Relaxed structures: LiTcF6

In LiTcF6, every Li atom was replaced by Rb or Cs. Each began in the structure of LiTcF6, and the atoms and the lattice relaxed within its symmetry.

LiTcF6 (Fm-3m), relaxed in rVV10 (VASP):
{"group": "Fm-3m", "cell": {"a": 7.746}, "sites": [["F", "24e", 0, 0, 0.2549], ["Li", "4a", 0, 0, 0], ["Tc", "4b", 0, 0, 0.5]]}

LiTcF6 (Fm-3m), relaxed in MS1 (VASP):
{"group": "Fm-3m", "cell": {"a": 7.727}, "sites": [["F", "24e", 0, 0, 0.257], ["Li", "4a", 0, 0, 0], ["Tc", "4b", 0, 0, 0.5]]}

LiTcF6 (Fm-3m), relaxed in rSCAN (VASP):
{"group": "Fm-3m", "cell": {"a": 7.673}, "sites": [["F", "24e", 0, 0, 0.2562], ["Li", "4a", 0, 0, 0], ["Tc", "4b", 0, 0, 0.5]]}

LiTcF6 (Fm-3m), relaxed in AM05 (SIESTA):
{"group": "Fm-3m", "cell": {"a": 7.856}, "sites": [["F", "24e", 0, 0, 0.261], ["Li", "4a", 0, 0, 0], ["Tc", "4b", 0, 0, 0.5]]}

RbTcF6 (Fm-3m), relaxed in PBEsol (our DFT code):
{"group": "Fm-3m", "cell": {"a": 9.327}, "sites": [["F", "24e", 0, 0, 0.2991], ["Rb", "4a", 0, 0, 0], ["Tc", "4b", 0, 0, 0.5]]}

RbTcF6 (Fm-3m), relaxed in AM05 (SIESTA):
{"group": "Fm-3m", "cell": {"a": 9.404}, "sites": [["F", "24e", 0, 0, 0.3], ["Rb", "4a", 0, 0, 0], ["Tc", "4b", 0, 0, 0.5]]}

CsTcF6 (Fm-3m), relaxed in PBEsol (our DFT code):
{"group": "Fm-3m", "cell": {"a": 9.691}, "sites": [["Cs", "4a", 0, 0, 0], ["F", "24e", 0, 0, 0.3066], ["Tc", "4b", 0, 0, 0.5]]}

CsTcF6 (Fm-3m), relaxed in rVV10 (VASP):
{"group": "Fm-3m", "cell": {"a": 9.701}, "sites": [["Cs", "4a", 0, 0, 0], ["F", "24e", 0, 0, 0.3037], ["Tc", "4b", 0, 0, 0.5]]}

CsTcF6 (Fm-3m), relaxed in MS1 (VASP):
{"group": "Fm-3m", "cell": {"a": 9.778}, "sites": [["Cs", "4a", 0, 0, 0], ["F", "24e", 0, 0, 0.3075], ["Tc", "4b", 0, 0, 0.5]]}

CsTcF6 (Fm-3m), relaxed in rSCAN (VASP):
{"group": "Fm-3m", "cell": {"a": 9.704}, "sites": [["Cs", "4a", 0, 0, 0], ["F", "24e", 0, 0, 0.3067], ["Tc", "4b", 0, 0, 0.5]]}

CsTcF6 (Fm-3m), relaxed in AM05 (SIESTA):
{"group": "Fm-3m", "cell": {"a": 9.772}, "sites": [["Cs", "4a", 0, 0, 0], ["F", "24e", 0, 0, 0.3075], ["Tc", "4b", 0, 0, 0.5]]}
